Relaxed structures from a DFT study of an adlayer of chd on Ru(10-15)

They can include metastable forms and reference structures, such as a clean host or a free molecule. Learned potentials proposed many of the starting structures, and made any amorphous part.

A slab (C12H16Ru100), relaxed in rev-vdW-DF2 with the first 50 atoms held:
128
Lattice="14.2115 0 0 -6.4626 11.9131 0 0 0 25" pbc="T T F"
Ru 7.378 0.919 6
Ru 6.086 3.301 6
Ru 4.793 5.684 6
Ru 3.501 8.067 6
Ru 2.208 10.449 6
Ru 0.273 0.148 6.134
Ru -1.02 2.53 6.134
Ru -2.312 4.913 6.134
Ru -3.605 7.296 6.134
Ru -4.897 9.678 6.134
Ru 4.793 1.058 6.803
Ru 3.501 3.441 6.803
Ru 2.208 5.824 6.803
Ru 0.916 8.206 6.803
Ru -0.377 10.589 6.803
Ru 11.899 0.287 6.937
Ru 10.607 2.67 6.937
Ru 9.314 5.053 6.937
Ru 8.022 7.435 6.937
Ru 6.729 9.818 6.937
Ru 2.208 1.198 7.607
Ru 0.916 3.581 7.607
Ru -0.377 5.963 7.607
Ru -1.669 8.346 7.607
Ru -2.962 10.729 7.607
Ru 9.314 0.427 7.741
Ru 8.022 2.81 7.741
Ru 6.729 5.192 7.741
Ru 5.437 7.575 7.741
Ru 4.144 9.957 7.741
Ru -0.377 1.338 8.411
Ru -1.669 3.72 8.411
Ru -2.962 6.103 8.411
Ru -4.254 8.485 8.411
Ru -5.547 10.868 8.411
Ru 6.729 0.567 8.544
Ru 5.437 2.949 8.544
Ru 4.144 5.332 8.544
Ru 2.852 7.714 8.544
Ru 1.559 10.097 8.544
Ru 11.25 1.477 9.214
Ru 9.957 3.86 9.214
Ru 8.665 6.242 9.214
Ru 7.372 8.625 9.214
Ru 6.08 11.008 9.214
Ru 4.144 0.706 9.348
Ru 2.852 3.089 9.348
Ru 1.559 5.471 9.348
Ru 0.267 7.854 9.348
Ru -1.026 10.237 9.348
Ru 8.667 1.623 10.002
Ru 7.382 4.005 10.007
Ru 6.09 6.388 10.019
Ru 4.798 8.774 10.034
Ru 3.502 11.151 10.015
Ru 1.568 0.854 10.12
Ru 0.279 3.227 10.12
Ru -1.019 5.616 10.117
Ru -2.308 8.001 10.122
Ru -3.598 10.38 10.113
Ru 6.08 1.759 10.796
Ru 4.784 4.142 10.791
Ru 3.49 6.516 10.777
Ru 2.197 8.91 10.775
Ru 0.912 11.287 10.789
Ru 13.173 0.988 10.944
Ru 11.892 3.363 10.947
Ru 10.593 5.742 10.942
Ru 9.291 8.129 10.942
Ru 8.003 10.501 10.937
Ru 2.18 4.274 11.64
Ru 0.882 6.645 11.611
Ru -0.402 9.024 11.65
Ru 10.579 1.117 11.714
Ru 3.471 1.887 11.658
Ru 9.293 3.497 11.718
Ru 7.999 5.879 11.74
Ru 6.705 8.262 11.744
Ru 5.411 10.654 11.737
Ru -1.694 11.416 11.656
Ru 0.887 2.014 12.337
Ru -0.376 4.423 12.316
Ru -1.702 6.801 12.328
Ru -3.01 9.166 12.338
Ru -4.293 11.548 12.33
Ru 7.968 1.245 12.47
Ru 6.681 3.625 12.469
Ru 5.405 5.989 12.464
Ru 4.081 8.381 12.481
Ru 2.802 10.794 12.465
Ru 11.319 4.606 13.145
Ru 9.991 6.972 13.086
Ru 8.706 9.354 13.09
Ru 7.414 11.713 13.082
Ru 5.484 1.442 13.232
Ru 12.611 2.213 13.154
Ru 4.202 3.793 13.226
Ru 0.299 10.982 13.223
Ru 2.891 6.149 13.317
Ru 1.511 8.616 13.3
H 4.713 8.529 14.343
H 9.984 1.542 14.474
C 11.992 1.846 15.225
C -1.406 3.01 15.245
C -2.002 4.338 15.197
C 10.792 4.484 15.246
H 8.911 3.424 15.33
C 3.68 6.78 15.299
C 1.374 7.752 15.325
C 4.277 8.174 15.339
C 10.483 1.922 15.388
H -1.348 5.195 15.384
C 2.27 6.613 15.383
C 1.891 9.081 15.41
H -0.348 2.932 15.509
H 0.304 7.565 15.462
H 12.46 0.911 15.553
H 10.416 5.471 15.55
H 3.708 10.251 15.58
C 9.938 3.325 15.719
H 1.857 5.651 15.707
H 4.313 5.977 15.684
H 1.205 9.858 15.765
H 5.207 8.159 15.935
C 3.326 9.256 15.862
H 10.182 1.22 16.186
H 9.865 3.426 16.82
H 3.331 9.216 16.97

A slab (C12H16Ru100), relaxed in rev-vdW-DF2 with the first 50 atoms held:
128
Lattice="14.2115 0 0 -6.4626 11.9131 0 0 0 25" pbc="T T F"
Ru 7.378 0.919 6
Ru 6.086 3.301 6
Ru 4.793 5.684 6
Ru 3.501 8.067 6
Ru 2.208 10.449 6
Ru 0.273 0.148 6.134
Ru -1.02 2.53 6.134
Ru -2.312 4.913 6.134
Ru -3.605 7.296 6.134
Ru -4.897 9.678 6.134
Ru 4.793 1.058 6.803
Ru 3.501 3.441 6.803
Ru 2.208 5.824 6.803
Ru 0.916 8.206 6.803
Ru -0.377 10.589 6.803
Ru 11.899 0.287 6.937
Ru 10.607 2.67 6.937
Ru 9.314 5.053 6.937
Ru 8.022 7.435 6.937
Ru 6.729 9.818 6.937
Ru 2.208 1.198 7.607
Ru 0.916 3.581 7.607
Ru -0.377 5.963 7.607
Ru -1.669 8.346 7.607
Ru -2.962 10.729 7.607
Ru 9.314 0.427 7.741
Ru 8.022 2.81 7.741
Ru 6.729 5.192 7.741
Ru 5.437 7.575 7.741
Ru 4.144 9.957 7.741
Ru -0.377 1.338 8.411
Ru -1.669 3.72 8.411
Ru -2.962 6.103 8.411
Ru -4.254 8.485 8.411
Ru -5.547 10.868 8.411
Ru 6.729 0.567 8.544
Ru 5.437 2.949 8.544
Ru 4.144 5.332 8.544
Ru 2.852 7.714 8.544
Ru 1.559 10.097 8.544
Ru 11.25 1.477 9.214
Ru 9.957 3.86 9.214
Ru 8.665 6.242 9.214
Ru 7.372 8.625 9.214
Ru 6.08 11.008 9.214
Ru 4.144 0.706 9.348
Ru 2.852 3.089 9.348
Ru 1.559 5.471 9.348
Ru 0.267 7.854 9.348
Ru -1.026 10.237 9.348
Ru 8.668 1.623 10.005
Ru 7.377 4.006 10.006
Ru 6.091 6.389 10.018
Ru 4.8 8.774 10.033
Ru 3.5 11.149 10.016
Ru 1.57 0.852 10.117
Ru 0.278 3.232 10.132
Ru -1.019 5.615 10.119
Ru -2.305 8.002 10.122
Ru -3.598 10.381 10.11
Ru 6.08 1.758 10.795
Ru 4.784 4.142 10.791
Ru 3.49 6.516 10.776
Ru 2.196 8.909 10.776
Ru 0.912 11.288 10.79
Ru 13.175 0.983 10.936
Ru 11.885 3.373 10.92
Ru 10.588 5.739 10.944
Ru 9.292 8.128 10.94
Ru 8.003 10.505 10.941
Ru 2.176 4.275 11.647
Ru 0.879 6.64 11.618
Ru -0.396 9.026 11.646
Ru 10.575 1.119 11.717
Ru 3.478 1.889 11.653
Ru 9.291 3.494 11.711
Ru 8.003 5.881 11.741
Ru 6.704 8.261 11.746
Ru 5.415 10.656 11.736
Ru -1.693 11.417 11.658
Ru 0.898 2.002 12.334
Ru -0.396 4.398 12.335
Ru -1.713 6.81 12.327
Ru -3.007 9.168 12.332
Ru -4.287 11.549 12.328
Ru 7.97 1.244 12.47
Ru 6.679 3.625 12.47
Ru 5.405 5.989 12.463
Ru 4.083 8.384 12.479
Ru 2.802 10.798 12.468
Ru 12.565 2.175 13.118
Ru 11.293 4.566 13.136
Ru 9.999 6.995 13.088
Ru 8.712 9.351 13.09
Ru 7.436 11.722 13.085
Ru 5.486 1.441 13.233
Ru 4.2 3.794 13.225
Ru 0.301 10.983 13.225
Ru 2.903 6.154 13.319
Ru 1.513 8.612 13.299
H 4.735 8.561 14.324
H -0.224 4.85 14.522
H 10.764 1.576 15.086
C 11.501 2.385 15.08
C 11.006 3.747 15.165
C -2.299 4.844 15.236
C 12.887 2.114 15.283
C 3.729 6.797 15.288
C 1.411 7.735 15.328
C 4.306 8.2 15.321
H 9.94 3.896 15.364
C 2.323 6.609 15.392
C 1.908 9.072 15.405
C -0.812 4.612 15.452
H 0.344 7.535 15.47
H 13.149 1.089 15.575
H -2.694 5.796 15.604
H 3.709 10.268 15.567
H 0.605 2.987 15.721
H 1.931 5.645 15.732
H 4.377 6.003 15.664
C 3.342 9.267 15.85
H 1.213 9.839 15.765
C -0.463 3.189 15.908
H 5.239 8.198 15.912
H -0.434 5.341 16.19
H -0.61 3.129 17.006
H 3.355 9.226 16.958

A slab (C18H24Ru100), relaxed in rev-vdW-DF2 with the first 50 atoms held:
142
Lattice="14.2115 0 0 -6.4626 11.9131 0 0 0 25" pbc="T T F"
Ru 7.378 0.919 6
Ru 6.086 3.301 6
Ru 4.793 5.684 6
Ru 3.501 8.067 6
Ru 2.208 10.449 6
Ru 0.273 0.148 6.134
Ru -1.02 2.53 6.134
Ru -2.312 4.913 6.134
Ru -3.605 7.296 6.134
Ru -4.897 9.678 6.134
Ru 4.793 1.058 6.803
Ru 3.501 3.441 6.803
Ru 2.208 5.824 6.803
Ru 0.916 8.206 6.803
Ru -0.377 10.589 6.803
Ru 11.899 0.287 6.937
Ru 10.607 2.67 6.937
Ru 9.314 5.053 6.937
Ru 8.022 7.435 6.937
Ru 6.729 9.818 6.937
Ru 2.208 1.198 7.607
Ru 0.916 3.581 7.607
Ru -0.377 5.963 7.607
Ru -1.669 8.346 7.607
Ru -2.962 10.729 7.607
Ru 9.314 0.427 7.741
Ru 8.022 2.81 7.741
Ru 6.729 5.192 7.741
Ru 5.437 7.575 7.741
Ru 4.144 9.957 7.741
Ru -0.377 1.338 8.411
Ru -1.669 3.72 8.411
Ru -2.962 6.103 8.411
Ru -4.254 8.485 8.411
Ru -5.547 10.868 8.411
Ru 6.729 0.567 8.544
Ru 5.437 2.949 8.544
Ru 4.144 5.332 8.544
Ru 2.852 7.714 8.544
Ru 1.559 10.097 8.544
Ru 11.25 1.477 9.214
Ru 9.957 3.86 9.214
Ru 8.665 6.242 9.214
Ru 7.372 8.625 9.214
Ru 6.08 11.008 9.214
Ru 4.144 0.706 9.348
Ru 2.852 3.089 9.348
Ru 1.559 5.471 9.348
Ru 0.267 7.854 9.348
Ru -1.026 10.237 9.348
Ru 8.668 1.624 10.005
Ru 7.38 4.004 10.002
Ru 6.089 6.389 10.015
Ru 4.794 8.768 10.031
Ru 3.499 11.154 10.015
Ru 1.572 0.853 10.128
Ru 0.275 3.235 10.131
Ru -1.013 5.611 10.127
Ru -2.308 8.003 10.115
Ru -3.596 10.382 10.12
Ru 6.083 1.759 10.792
Ru 4.785 4.144 10.791
Ru 3.493 6.517 10.776
Ru 2.199 8.909 10.776
Ru 0.916 11.289 10.79
Ru 13.173 0.986 10.926
Ru 9.303 8.127 10.944
Ru 8.001 10.512 10.941
Ru 11.878 3.366 10.961
Ru 10.596 5.745 10.952
Ru 2.172 4.271 11.646
Ru 0.887 6.644 11.61
Ru -0.391 9.027 11.645
Ru 10.581 1.113 11.717
Ru 3.48 1.892 11.657
Ru 9.296 3.499 11.709
Ru 7.991 5.883 11.721
Ru 6.705 8.264 11.727
Ru 5.399 10.654 11.716
Ru -1.691 11.413 11.653
Ru 0.894 2.007 12.336
Ru -0.414 4.427 12.335
Ru -1.668 6.801 12.312
Ru -2.989 9.186 12.324
Ru -4.263 11.536 12.322
Ru 7.971 1.242 12.47
Ru 6.678 3.625 12.47
Ru 5.406 5.993 12.464
Ru 4.082 8.381 12.484
Ru 2.801 10.795 12.47
Ru 10.024 7.01 13.139
Ru 8.721 9.344 13.083
Ru 7.405 11.698 13.119
Ru 5.484 1.44 13.23
Ru 12.61 2.175 13.154
Ru 4.209 3.801 13.227
Ru 11.286 4.623 13.17
Ru 0.3 10.984 13.226
Ru 2.891 6.143 13.318
Ru 1.509 8.611 13.305
H 1.229 2.374 14.378
H 8.503 4.186 14.406
H 4.656 8.499 14.402
C 6.524 11.814 15.129
C 12.491 1.263 15.193
C -0.823 2.372 15.206
C 10.499 4.395 15.22
C -3.408 6.88 15.206
C 9.387 7.064 15.212
H 5.801 10.998 15.214
C 7.926 11.568 15.245
C 0.675 2.152 15.341
C 8.989 4.525 15.344
C -2.862 5.532 15.263
H 7.469 6.074 15.289
C 3.641 6.735 15.323
C 1.329 7.694 15.308
H 11.434 1.402 15.444
C 2.229 6.559 15.375
H 0.258 7.498 15.419
H -2.734 7.717 15.404
C 4.229 8.133 15.395
C 1.836 9.025 15.429
H 9.035 8.069 15.495
H 8.222 10.548 15.532
H 2.121 0.551 15.568
H -1.194 3.312 15.62
H 10.911 3.454 15.588
H -1.814 5.426 15.561
H 1.813 5.592 15.68
H 4.27 5.93 15.712
C 8.49 5.94 15.687
H 3.633 10.202 15.675
C 1.063 0.745 15.809
H 1.139 9.793 15.783
C 3.258 9.196 15.922
H 1.103 2.909 16.023
H 5.149 8.115 16.007
H 8.64 3.816 16.115
H 8.416 6.037 16.789
H 0.975 0.709 16.914
H 3.238 9.127 17.029

A slab (C18H24Ru100), relaxed in rev-vdW-DF2 with the first 50 atoms held:
142
Lattice="14.2115 0 0 -6.4626 11.9131 0 0 0 25" pbc="T T F"
Ru 7.378 0.919 6
Ru 6.086 3.301 6
Ru 4.793 5.684 6
Ru 3.501 8.067 6
Ru 2.208 10.449 6
Ru 0.273 0.148 6.134
Ru -1.02 2.53 6.134
Ru -2.312 4.913 6.134
Ru -3.605 7.296 6.134
Ru -4.897 9.678 6.134
Ru 4.793 1.058 6.803
Ru 3.501 3.441 6.803
Ru 2.208 5.824 6.803
Ru 0.916 8.206 6.803
Ru -0.377 10.589 6.803
Ru 11.899 0.287 6.937
Ru 10.607 2.67 6.937
Ru 9.314 5.053 6.937
Ru 8.022 7.435 6.937
Ru 6.729 9.818 6.937
Ru 2.208 1.198 7.607
Ru 0.916 3.581 7.607
Ru -0.377 5.963 7.607
Ru -1.669 8.346 7.607
Ru -2.962 10.729 7.607
Ru 9.314 0.427 7.741
Ru 8.022 2.81 7.741
Ru 6.729 5.192 7.741
Ru 5.437 7.575 7.741
Ru 4.144 9.957 7.741
Ru -0.377 1.338 8.411
Ru -1.669 3.72 8.411
Ru -2.962 6.103 8.411
Ru -4.254 8.485 8.411
Ru -5.547 10.868 8.411
Ru 6.729 0.567 8.544
Ru 5.437 2.949 8.544
Ru 4.144 5.332 8.544
Ru 2.852 7.714 8.544
Ru 1.559 10.097 8.544
Ru 11.25 1.477 9.214
Ru 9.957 3.86 9.214
Ru 8.665 6.242 9.214
Ru 7.372 8.625 9.214
Ru 6.08 11.008 9.214
Ru 4.144 0.706 9.348
Ru 2.852 3.089 9.348
Ru 1.559 5.471 9.348
Ru 0.267 7.854 9.348
Ru -1.026 10.237 9.348
Ru 8.668 1.624 10.005
Ru 7.381 4.004 10.002
Ru 6.089 6.389 10.016
Ru 4.795 8.768 10.031
Ru 3.499 11.154 10.016
Ru 1.572 0.853 10.127
Ru 0.275 3.236 10.13
Ru -1.013 5.611 10.127
Ru -2.308 8.003 10.114
Ru -3.596 10.382 10.12
Ru 6.084 1.76 10.792
Ru 4.785 4.144 10.791
Ru 3.494 6.517 10.775
Ru 2.198 8.909 10.777
Ru 0.916 11.289 10.79
Ru 13.173 0.985 10.927
Ru 9.303 8.127 10.944
Ru 8.001 10.512 10.941
Ru 11.878 3.366 10.96
Ru 10.596 5.745 10.951
Ru 2.172 4.272 11.645
Ru 0.888 6.644 11.61
Ru -0.392 9.027 11.644
Ru 10.581 1.113 11.717
Ru 3.481 1.893 11.656
Ru 9.296 3.499 11.709
Ru 7.991 5.883 11.721
Ru 6.705 8.264 11.727
Ru 5.399 10.654 11.716
Ru -1.69 11.414 11.652
Ru 0.895 2.01 12.335
Ru -0.414 4.428 12.334
Ru -1.668 6.801 12.312
Ru -2.99 9.186 12.324
Ru -4.263 11.536 12.322
Ru 7.971 1.242 12.47
Ru 6.679 3.625 12.47
Ru 5.405 5.993 12.464
Ru 4.083 8.38 12.483
Ru 2.8 10.795 12.471
Ru 10.026 7.012 13.139
Ru 8.721 9.343 13.084
Ru 7.409 11.7 13.12
Ru 5.484 1.44 13.229
Ru 12.612 2.177 13.155
Ru 4.209 3.8 13.227
Ru 11.284 4.623 13.169
Ru 0.3 10.984 13.226
Ru 2.892 6.141 13.318
Ru 1.508 8.611 13.305
H 1.236 2.405 14.359
H 8.496 4.206 14.409
H 4.66 8.511 14.388
C 6.555 11.818 15.141
C 12.512 1.263 15.2
C -0.81 2.38 15.201
C 10.496 4.398 15.219
C -3.396 6.88 15.203
C 9.399 7.074 15.216
H 5.84 10.997 15.241
C -6.251 11.584 15.241
C 0.69 2.173 15.325
C 8.987 4.537 15.346
C -2.858 5.529 15.26
H 7.477 6.096 15.304
C 3.653 6.741 15.318
C 1.339 7.693 15.31
C 2.242 6.561 15.377
H 0.268 7.493 15.424
H -2.717 7.714 15.398
C 4.236 8.142 15.383
C 1.841 9.026 15.426
H 2.154 0.586 15.534
H 11.456 1.396 15.457
H 9.055 8.081 15.5
H 8.269 10.569 15.529
H -1.186 3.318 15.615
H 10.903 3.453 15.585
H -1.811 5.417 15.559
H 1.831 5.594 15.69
H 4.286 5.94 15.706
C 8.499 5.954 15.695
H 3.636 10.209 15.661
C 1.097 0.77 15.789
H 1.142 9.791 15.783
C 3.265 9.202 15.913
H 1.115 2.935 16.004
H 5.16 8.128 15.988
H 8.635 3.828 16.115
H 8.433 6.05 16.798
H 1.024 0.735 16.895
H 3.251 9.136 17.02

A slab (C18H24Ru100), relaxed in rev-vdW-DF2 with the first 50 atoms held:
142
Lattice="14.2115 0 0 -6.4626 11.9131 0 0 0 25" pbc="T T F"
Ru 7.378 0.919 6
Ru 6.086 3.301 6
Ru 4.793 5.684 6
Ru 3.501 8.067 6
Ru 2.208 10.449 6
Ru 0.273 0.148 6.134
Ru -1.02 2.53 6.134
Ru -2.312 4.913 6.134
Ru -3.605 7.296 6.134
Ru -4.897 9.678 6.134
Ru 4.793 1.058 6.803
Ru 3.501 3.441 6.803
Ru 2.208 5.824 6.803
Ru 0.916 8.206 6.803
Ru -0.377 10.589 6.803
Ru 11.899 0.287 6.937
Ru 10.607 2.67 6.937
Ru 9.314 5.053 6.937
Ru 8.022 7.435 6.937
Ru 6.729 9.818 6.937
Ru 2.208 1.198 7.607
Ru 0.916 3.581 7.607
Ru -0.377 5.963 7.607
Ru -1.669 8.346 7.607
Ru -2.962 10.729 7.607
Ru 9.314 0.427 7.741
Ru 8.022 2.81 7.741
Ru 6.729 5.192 7.741
Ru 5.437 7.575 7.741
Ru 4.144 9.957 7.741
Ru -0.377 1.338 8.411
Ru -1.669 3.72 8.411
Ru -2.962 6.103 8.411
Ru -4.254 8.485 8.411
Ru -5.547 10.868 8.411
Ru 6.729 0.567 8.544
Ru 5.437 2.949 8.544
Ru 4.144 5.332 8.544
Ru 2.852 7.714 8.544
Ru 1.559 10.097 8.544
Ru 11.25 1.477 9.214
Ru 9.957 3.86 9.214
Ru 8.665 6.242 9.214
Ru 7.372 8.625 9.214
Ru 6.08 11.008 9.214
Ru 4.144 0.706 9.348
Ru 2.852 3.089 9.348
Ru 1.559 5.471 9.348
Ru 0.267 7.854 9.348
Ru -1.026 10.237 9.348
Ru 8.669 1.624 10.008
Ru 7.378 4.004 10.004
Ru 6.087 6.389 10.013
Ru 4.798 8.772 10.039
Ru 3.502 11.147 10.017
Ru 1.573 0.855 10.116
Ru 0.279 3.233 10.127
Ru -1.023 5.617 10.129
Ru -2.304 7.999 10.13
Ru -3.599 10.38 10.112
Ru 6.083 1.759 10.793
Ru 4.788 4.146 10.789
Ru 3.494 6.518 10.779
Ru 2.201 8.907 10.776
Ru 0.914 11.287 10.788
Ru 13.174 0.982 10.942
Ru 11.881 3.369 10.921
Ru 9.302 8.125 10.945
Ru 8.005 10.511 10.947
Ru 10.586 5.744 10.959
Ru 3.481 1.894 11.65
Ru 2.178 4.273 11.643
Ru 0.874 6.636 11.615
Ru -0.39 9.026 11.64
Ru 10.569 1.115 11.719
Ru 9.292 3.498 11.71
Ru 7.99 5.879 11.718
Ru 6.708 8.266 11.724
Ru 5.415 10.647 11.734
Ru -1.687 11.42 11.65
Ru 0.903 2.006 12.326
Ru -0.4 4.391 12.333
Ru -1.696 6.799 12.332
Ru -2.973 9.186 12.316
Ru -4.271 11.582 12.309
Ru 7.968 1.241 12.472
Ru 6.682 3.623 12.47
Ru 5.405 5.991 12.469
Ru 4.077 8.383 12.489
Ru 2.804 10.793 12.472
Ru 12.567 2.159 13.11
Ru 7.438 11.733 13.088
Ru 5.487 1.438 13.232
Ru 4.206 3.797 13.225
Ru 11.305 4.544 13.153
Ru 9.99 6.995 13.156
Ru 8.776 9.434 13.155
Ru 0.303 10.98 13.225
Ru 2.888 6.144 13.313
Ru 1.499 8.601 13.301
H -0.17 4.697 14.54
H 4.619 8.47 14.472
H 7.216 7.135 14.581
H 10.906 1.315 15.097
C 11.62 2.143 15.074
C 11.102 3.495 15.148
C -4.215 9.204 15.059
H -3.385 9.919 15.082
C 13.022 1.917 15.24
C 9.273 6.821 15.23
C -3.892 7.789 15.183
H 10.027 3.612 15.322
C -2.238 4.616 15.257
C 3.576 6.708 15.341
C 1.267 7.668 15.289
C 8.659 9.647 15.306
C 2.166 6.533 15.359
H 0.193 7.47 15.374
C 4.159 8.103 15.446
C 1.768 8.999 15.432
H 13.322 0.889 15.501
C -0.746 4.42 15.467
C 7.831 7.244 15.495
H -2.863 7.531 15.454
H 1.75 5.56 15.637
H 9.53 5.82 15.584
H -5.662 10.703 15.59
H 0.723 2.832 15.673
H -2.653 5.524 15.696
H 4.196 5.898 15.732
H 3.567 10.172 15.713
H 1.061 9.762 15.779
C -0.347 2.997 15.884
H 6.701 9.054 15.943
C 7.733 8.686 16.016
C 3.179 9.168 15.952
H 5.041 8.068 16.102
H -0.391 5.142 16.223
H 7.393 6.551 16.235
H -0.473 2.907 16.982
H 8 8.698 17.093
H 3.135 9.099 17.058

A slab (C18H24Ru100), relaxed in rev-vdW-DF2 with the first 50 atoms held:
142
Lattice="14.2115 0 0 -6.4626 11.9131 0 0 0 25" pbc="T T F"
Ru 7.378 0.919 6
Ru 6.086 3.301 6
Ru 4.793 5.684 6
Ru 3.501 8.067 6
Ru 2.208 10.449 6
Ru 0.273 0.148 6.134
Ru -1.02 2.53 6.134
Ru -2.312 4.913 6.134
Ru -3.605 7.296 6.134
Ru -4.897 9.678 6.134
Ru 4.793 1.058 6.803
Ru 3.501 3.441 6.803
Ru 2.208 5.824 6.803
Ru 0.916 8.206 6.803
Ru -0.377 10.589 6.803
Ru 11.899 0.287 6.937
Ru 10.607 2.67 6.937
Ru 9.314 5.053 6.937
Ru 8.022 7.435 6.937
Ru 6.729 9.818 6.937
Ru 2.208 1.198 7.607
Ru 0.916 3.581 7.607
Ru -0.377 5.963 7.607
Ru -1.669 8.346 7.607
Ru -2.962 10.729 7.607
Ru 9.314 0.427 7.741
Ru 8.022 2.81 7.741
Ru 6.729 5.192 7.741
Ru 5.437 7.575 7.741
Ru 4.144 9.957 7.741
Ru -0.377 1.338 8.411
Ru -1.669 3.72 8.411
Ru -2.962 6.103 8.411
Ru -4.254 8.485 8.411
Ru -5.547 10.868 8.411
Ru 6.729 0.567 8.544
Ru 5.437 2.949 8.544
Ru 4.144 5.332 8.544
Ru 2.852 7.714 8.544
Ru 1.559 10.097 8.544
Ru 11.25 1.477 9.214
Ru 9.957 3.86 9.214
Ru 8.665 6.242 9.214
Ru 7.372 8.625 9.214
Ru 6.08 11.008 9.214
Ru 4.144 0.706 9.348
Ru 2.852 3.089 9.348
Ru 1.559 5.471 9.348
Ru 0.267 7.854 9.348
Ru -1.026 10.237 9.348
Ru 8.663 1.624 10.012
Ru 7.378 4.005 10.005
Ru 6.089 6.387 10.01
Ru 4.794 8.76 10.018
Ru 3.504 11.154 10.027
Ru 1.572 0.852 10.129
Ru 0.273 3.237 10.128
Ru -1.013 5.611 10.129
Ru -2.304 8.002 10.12
Ru -3.597 10.38 10.123
Ru 6.08 1.751 10.789
Ru 4.787 4.141 10.796
Ru 3.489 6.525 10.791
Ru 2.201 8.912 10.763
Ru 0.915 11.285 10.757
Ru 13.17 0.985 10.926
Ru 9.302 8.127 10.949
Ru 8 10.51 10.941
Ru 11.876 3.365 10.961
Ru 10.596 5.747 10.954
Ru 0.892 6.656 11.636
Ru -0.382 9.046 11.65
Ru -1.696 11.41 11.638
Ru 10.577 1.116 11.713
Ru 3.481 1.881 11.654
Ru 9.291 3.495 11.713
Ru 2.174 4.27 11.657
Ru 7.994 5.883 11.717
Ru 6.702 8.262 11.732
Ru 5.4 10.645 11.719
Ru 0.897 2.011 12.331
Ru -0.421 4.424 12.339
Ru -1.664 6.801 12.315
Ru -2.981 9.187 12.325
Ru -4.275 11.532 12.327
Ru 7.955 1.23 12.471
Ru 6.671 3.617 12.472
Ru 5.378 6.008 12.473
Ru 4.076 8.38 12.477
Ru 2.805 10.779 12.459
Ru 10.012 6.999 13.138
Ru 8.721 9.344 13.087
Ru 7.4 11.7 13.117
Ru 5.473 1.442 13.227
Ru 12.609 2.174 13.152
Ru 4.195 3.819 13.23
Ru 11.282 4.622 13.171
Ru 2.901 6.175 13.229
Ru 1.602 8.558 13.332
Ru 0.287 10.951 13.322
H 1.232 2.371 14.367
H 8.499 4.071 14.387
H -0.729 7.987 14.705
C 6.509 11.833 15.129
C 12.487 1.286 15.197
C -0.817 2.388 15.201
C 10.473 4.396 15.213
H 7.379 5.949 15.172
C -3.534 6.89 15.233
C 9.257 7.017 15.178
H 5.78 11.021 15.21
C 7.909 11.575 15.245
C 0.679 2.156 15.332
C 8.958 4.463 15.319
C -2.938 5.566 15.277
C 1.355 10.808 15.298
H 8.849 8.005 15.445
C 2.004 9.503 15.35
H 1.993 11.689 15.405
H 11.434 1.434 15.458
H -2.907 7.749 15.475
C 1.26 8.306 15.49
H 3.083 9.482 15.525
H 8.195 10.554 15.535
C -0.05 10.922 15.481
H 2.113 0.545 15.561
H -1.178 3.335 15.607
H 10.919 3.472 15.587
H -1.887 5.496 15.575
C 8.384 5.86 15.616
C -0.252 8.344 15.642
H -1.88 9.793 15.661
C 1.056 0.747 15.804
H -0.432 11.892 15.817
H 1.776 7.427 15.883
H 1.116 2.914 16.006
C -0.831 9.729 15.997
H 8.633 3.76 16.107
H -0.547 7.612 16.415
H 8.252 5.966 16.711
H 0.97 0.715 16.909
H -0.854 9.826 17.101
